Relaxed structures: amorphous Fe53Co34B13

A learned potential made each cell by melting and quenching, and DFT then relaxed it at 0 K.

A cell of the glass, with its volume free (B13Co33Fe52), relaxed in r2SCAN:
98
Lattice="10.1841 0 0 0 10.1841 0 0 0 10.1841" pbc="T T T"
Co 1.754 3.234 0.138
B 3.35 4.614 0.284
Fe 1.923 6.038 0.354
Co 7.266 6.152 0.543
Co 4.29 8.894 0.492
Co 5.393 4.59 0.684
B 8.113 2.395 0.758
Fe 9.867 5.039 0.889
Fe 0.048 7.476 0.985
B 4.227 0.674 1.379
Fe 6.149 2.045 1.369
Fe 8.532 0.572 1.511
Fe 8.144 8.419 1.542
Fe 0.665 9.764 1.502
Fe 3.909 2.977 1.634
B 2.773 9.686 1.593
Fe 10.078 2.553 1.686
Fe 5.647 7.371 1.66
Fe 7.754 4.114 1.794
Fe 2.069 1.497 1.861
Fe 6.231 9.921 1.886
Fe 3.749 5.813 1.976
Fe 1.867 4.249 2.229
Co 2.325 7.727 2.279
B 0.674 6.126 2.38
Fe 8.504 6.422 2.89
B 0.159 0.971 2.978
Co 6.045 5.385 2.982
Fe 4.262 9.018 3.076
Fe 9.912 4.27 3.325
Co 4.011 1.148 3.385
Fe 8.326 2.019 3.434
Fe 5.731 3.066 3.479
Fe 1.925 9.913 3.637
Fe 6.494 8.116 3.721
Co 8.492 9.509 3.676
Fe 0.24 7.939 3.78
Fe 1.625 2.456 4.029
Co 3.572 4.185 3.994
Fe 1.923 6.028 4.002
Fe 4.464 6.693 4.165
Fe 6.301 0.517 4.25
Fe 7.688 4.311 4.328
B 8.402 7.617 4.71
Co 0.134 0.701 4.921
Fe 2.749 8.094 5.1
Fe 9.453 5.711 5.187
Fe 6.881 6.326 5.288
Co 4.635 1.941 5.429
Co 9.382 2.989 5.442
Co 1.315 4.335 5.465
Co 5.293 4.51 5.542
Co 6.897 2.534 5.563
Fe 4.553 9.54 5.621
Co 8.181 0.645 5.744
Co 2.463 0.775 5.707
B 1.165 9.24 5.732
Co 9.436 8.815 5.897
Fe 6.896 8.665 6.025
B 1.05 2.248 6.093
Co 3.186 5.681 6.101
Fe 1.056 6.843 6.322
Co 4.912 7.195 6.479
Fe 3.145 3.299 6.577
Fe 7.213 4.661 7.044
Fe 8.72 6.869 7.07
Fe 6.278 0.569 7.204
Fe 10.028 0.75 7.341
Co 10.021 4.332 7.278
Fe 8.26 2.468 7.516
Co 5.58 2.813 7.493
Co 2.411 9.456 7.505
Fe 3.9 1.07 7.611
Co 4.777 5.051 7.907
Co 8.085 9.319 7.899
Co 2.814 7.129 8.01
Fe 0.341 8.534 7.994
Co 6.611 7.023 8.126
Fe 1.637 2.143 8.17
Co 4.727 8.975 8.184
Co 2.379 4.76 8.398
Fe 0.448 6.341 8.732
B 1.18 0.04 8.966
Fe 8.553 4.983 9.008
B 6.376 5.324 9.107
Fe 3.972 3.035 9.203
B 0.514 4.338 9.216
Co 7.62 1.058 9.415
Co 8.707 7.474 9.437
Fe 9.527 2.632 9.507
Fe 6.799 3.323 9.47
Co 5.253 0.915 9.642
Fe 4.535 6.678 9.655
Fe 6.605 8.821 9.781
Fe 9.466 9.755 9.764
Fe 2.88 0.7 9.9
Co 1.952 8.458 9.926
B 0.858 1.336 10.166

A cell of the glass, with its volume free (B13Co35Fe54), relaxed in r2SCAN:
102
Lattice="10.3321 0 0 0 10.3321 0 0 0 10.3321" pbc="T T T"
Fe 3.47 1.988 0.007
Fe 1.465 8.912 0.093
Co 5.366 0.339 0.522
Co 5.17 7.991 0.51
Fe 7.701 0.991 0.636
Fe 0.64 4.948 0.72
Fe 9.516 9.732 0.704
B 1.584 2.903 0.836
Fe 8.69 5.789 0.794
Co 7.748 8.175 0.869
B 2.974 0.076 1.049
Co 7.916 3.629 1.295
Fe 6.417 5.985 1.289
Fe 9.982 2.041 1.36
Co 5.309 3.9 1.628
Co 3.016 8.1 1.579
Fe 4.01 5.942 1.663
Fe 0.07 7.4 1.964
Co 2.99 3.744 2.141
Co 2.025 1.423 2.249
Fe 4.384 1.685 2.244
Co 1.848 5.962 2.422
Fe 1.359 9.577 2.437
B 8.664 0.659 2.486
Fe 6.589 9.684 2.496
Co 6.688 1.914 2.574
Fe 4.095 9.714 2.701
Co 0.843 3.464 2.879
Co 9.517 5.041 2.863
Co 5.479 7.564 2.882
Fe 7.961 6.926 2.951
B 5.309 5.378 3.131
Co 9.12 9.107 3.081
Co 7 4.379 3.328
Fe 8.802 2.641 3.412
Co 2.998 7.621 3.918
Fe 0.124 0.838 4.003
Co 4.916 3.324 3.985
Fe 3.39 5.169 4.25
Co 7.768 0.443 4.337
Co 2.658 2.553 4.268
Co 5.213 0.884 4.382
Co 0.812 5.646 4.397
Co 0.921 8.463 4.425
Fe 2.696 0.075 4.593
Fe 6.32 6.361 4.751
Co 7.335 8.498 4.768
Fe 4.946 8.883 4.825
Co 8.441 4.803 4.983
Fe 9.355 7.18 5.034
Fe 0.072 3.231 5.128
B 9.34 9.444 5.061
Fe 7.052 2.614 5.171
Fe 5.517 4.458 6.038
Co 4.245 6.579 5.976
Fe 1.554 1.649 6.113
Fe 4.312 2.258 6.115
Fe 9.056 1.048 6.15
Co 2.243 4.222 6.222
Fe 1.683 6.762 6.203
B 4.186 0.156 6.261
Co 0.61 9.61 6.399
Fe 6.347 0.197 6.466
Fe 10.148 5.212 6.533
Fe 3.113 8.626 6.472
Fe 7.731 6.132 6.769
Fe 6.036 7.975 6.849
Fe 8.263 8.962 6.913
Co 8.822 3.283 7.13
B 0.63 3.432 7.311
Fe 6.671 2.318 7.499
B 5.552 6.018 7.638
Fe 9.862 7.344 7.557
B 4.66 9.455 7.617
Co 2.47 0.228 7.812
Co 0.155 1.513 7.942
Fe 3.382 5.513 7.855
Co 4.531 3.531 8.191
Co 6.769 4.523 8.189
Fe 4.712 1.086 8.33
Fe 2.394 2.712 8.271
Co 1.772 7.936 8.282
Fe 8.273 0.457 8.449
Fe 1.127 5.368 8.505
Fe 4.463 7.55 8.557
Fe 10.32 9.632 8.673
Fe 9.062 5.162 8.826
Fe 6.343 9.348 8.988
Fe 7.164 6.94 9.12
B 8.467 8.706 9.17
B 6.55 1.126 9.256
Fe 8.245 2.824 9.459
Fe 0.29 3.206 9.487
Fe 3.658 9.481 9.647
Co 5.096 5.5 9.731
B 9.658 1.196 9.797
Fe 10.036 7.316 9.889
Fe 5.849 2.859 10.06
B 7.158 4.736 10.079
Fe 2.508 6.68 10.118
Co 1.345 0.945 10.175
Fe 2.983 4.331 10.175

A cell of the glass, with its volume free (B13Co33Fe52), relaxed in r2SCAN:
98
Lattice="10.1885 0 0 0 10.1885 0 0 0 10.1885" pbc="T T T"
Co 3.812 7.652 0.259
Fe 5.853 1.85 0.358
Co 6.335 7.033 0.491
Fe 2.082 2.271 0.568
Co 3.334 4.846 0.555
Fe 5.632 9.426 0.598
Fe 8.078 3.629 0.664
Fe 5.78 4.519 0.688
Co 0.74 4.339 0.787
B 9.045 0.179 1.019
Fe 8.34 6.051 1.023
Co 9.661 2.073 1.292
B 4.747 6.195 1.304
Co 3.442 10.051 1.312
Co 4.157 2.736 1.696
Co 0.312 6.474 1.745
Fe 1.681 8.296 1.7
Fe 0.887 0.237 1.814
Co 7.29 0.876 1.807
Fe 8.581 8.46 1.856
B 6.449 3.002 1.969
Fe 2.864 6.447 2.239
B 7.039 7.067 2.468
Co 5.133 7.913 2.489
Co 2.136 4.104 2.552
Fe 5.183 0.306 2.838
Fe 9.721 4.444 2.857
Co 4.639 4.913 2.887
Fe 7.1 4.817 2.98
Co 2.78 1.365 3.053
Co 9.118 0.413 3.234
Fe 8.171 2.666 3.222
Co 0.691 2.328 3.351
Co 8.747 6.597 3.496
Co 0.031 8.488 3.627
Fe 2.917 9.05 3.619
Co 5.664 2.67 3.731
Fe 7.516 8.76 3.924
B 2.902 5.226 4.131
Fe 1.012 6.362 4.101
Fe 3.451 3.203 4.275
Fe 3.903 6.953 4.284
Fe 6.452 6.681 4.511
Fe 0.959 0.31 4.603
Fe 6.982 0.847 4.625
Co 5.21 8.96 4.812
Fe 1.247 4.115 4.893
Co 4.263 0.946 4.965
Fe 9.401 2.273 5.27
Fe 4.969 4.891 5.281
Fe 9.041 4.926 5.265
Fe 7.11 3.463 5.387
B 2.778 9.942 5.562
Co 9.108 9.867 5.625
B 4.95 2.799 5.698
Fe 1.341 8.289 5.652
Fe 9.05 7.405 5.796
B 3.35 8.216 5.78
Fe 2.003 2.011 5.877
Co 2.709 5.94 6.158
B 5.741 0.349 6.29
Fe 6.915 8.747 6.419
Fe 4.906 7.094 6.53
Fe 6.952 5.945 6.735
Co 3.301 3.821 6.848
Fe 7.477 1.388 6.878
Fe 0.397 3.846 7.061
Fe 4.221 9.48 7.084
Fe 0.645 6.279 7.187
Co 9.988 1.321 7.327
Co 4.339 1.682 7.255
Co 5.785 3.757 7.338
B 8.89 5.519 7.308
Fe 1.988 0.12 7.437
Fe 8.235 3.532 7.77
Fe 0.39 8.591 7.819
Co 2.818 7.662 7.923
Co 8.492 9.645 7.922
Co 2.054 2.233 8.342
B 5.986 2.052 8.442
Fe 8.444 7.322 8.407
Co 6.041 0.084 8.462
Fe 5.938 7.892 8.581
Fe 2.042 4.584 8.745
Fe 4.46 5.767 8.652
Fe 7.167 5.399 9.026
B 4.253 9.056 9.083
Fe 4.254 3.302 9.217
Fe 10.149 2.945 9.273
B 6.609 3.419 9.27
Co 9.721 5.468 9.284
Fe 3.9 0.92 9.428
Co 8.046 1.509 9.404
Fe 0.118 0.474 9.509
Fe 2.113 9.347 9.662
Fe 1.675 6.705 9.846
Co 7.785 9.297 10.029
Fe 9.952 8.248 10.131

A cell of the glass, with its volume free (B13Co35Fe54), relaxed in r2SCAN:
102
Lattice="10.3352 0 0 0 10.3352 0 0 0 10.3352" pbc="T T T"
Co 3.34 2.351 0.044
Fe 5.06 4.005 0.09
Co 10.334 7.332 0.113
Co 9.498 3.177 0.43
Fe 5.408 8.541 0.456
Co 7.414 3.979 0.72
Co 2.742 4.535 0.663
Fe 0.432 5.098 0.918
Fe 5.72 1.595 1.017
Co 6.066 6.08 1.027
Fe 9.813 0.86 1.311
Fe 7.381 10.022 1.293
B 3.299 8.973 1.403
Fe 1.251 2.652 1.518
Fe 2.264 6.909 1.544
Fe 1.006 9.095 1.593
Fe 8.484 6.025 1.653
Co 2.647 0.666 1.791
B 7.094 7.657 1.776
Co 9.109 8.517 1.823
Fe 7.814 2.173 2.428
Fe 3.574 2.871 2.437
Co 5.857 3.865 2.416
Fe 4.55 7.555 2.424
Fe 4.028 5.29 2.492
Fe 4.717 10.187 2.484
B 7.739 4.455 2.752
Co 0.121 6.672 2.835
Fe 9.705 3.754 2.896
Fe 1.642 4.68 2.889
B 6.675 0.544 3.074
Fe 0.874 0.615 3.297
Fe 6.54 8.846 3.266
Fe 6.439 6.073 3.437
Fe 8.729 10.243 3.398
Fe 2.723 8.98 3.547
B 9.427 1.929 3.842
Fe 5.545 2.027 3.842
Co 8.338 7.631 3.932
B 4.647 8.55 4.181
Fe 3.252 1.297 4.314
Fe 1.934 6.823 4.32
Fe 0.165 8.774 4.313
Co 1.127 2.586 4.482
Co 7.321 3.612 4.516
Fe 8.654 5.448 4.487
Co 5.026 4.127 4.685
Fe 2.776 4.282 4.821
Fe 4.215 6.453 4.818
Co 5.484 10.271 4.851
Co 7.609 1.182 4.982
Co 0.49 4.93 5.067
Fe 9.866 0.734 5.462
Co 6.101 7.883 5.47
Fe 1.747 10.233 5.607
Fe 9.328 3.132 5.848
Fe 8.161 9.097 5.814
Fe 10.083 7.017 5.882
Fe 6.267 5.595 5.958
B 7.928 6.944 6.003
Fe 3.619 8.562 6.007
B 1.492 8.184 6.13
B 2.298 1.756 6.19
B 3.966 4.974 6.424
Fe 6.487 2.548 6.511
Co 4.063 2.869 6.468
Co 4.048 0.514 6.588
Co 2.25 6.194 6.627
Fe 1.447 3.445 6.868
Co 8.214 5.036 7.015
Fe 6.311 10.23 6.997
Fe 10.164 9.344 7.051
Co 4.554 6.601 7.459
Co 0.612 1.287 7.608
Fe 0.199 5.241 7.611
Fe 8.441 1.002 7.682
Fe 5.444 4.334 7.829
Fe 6.581 7.865 7.776
Co 2.165 9.628 7.938
Fe 8.908 7.272 8.023
B 2.924 7.521 8.124
B 8.137 9.253 8.064
Co 9.391 3.135 8.197
Co 0.865 7.65 8.179
Co 2.911 1.703 8.254
Fe 4.471 9.017 8.376
Fe 3.207 4.196 8.503
Co 5.39 1.688 8.673
Co 7.195 3.34 8.867
Fe 6.787 5.823 9.156
Fe 6.63 10.079 9.333
B 9.923 1.505 9.437
Co 1.145 3.3 9.386
Fe 1.781 5.948 9.373
Co 9.087 5.291 9.536
Fe 9.719 9.623 9.564
Fe 4.188 6.446 9.933
Fe 1.498 0.697 9.95
Co 2.435 8.436 9.964
Co 7.958 1.514 10.116
Fe 7.844 7.879 10.096
Co 3.977 0.07 10.197
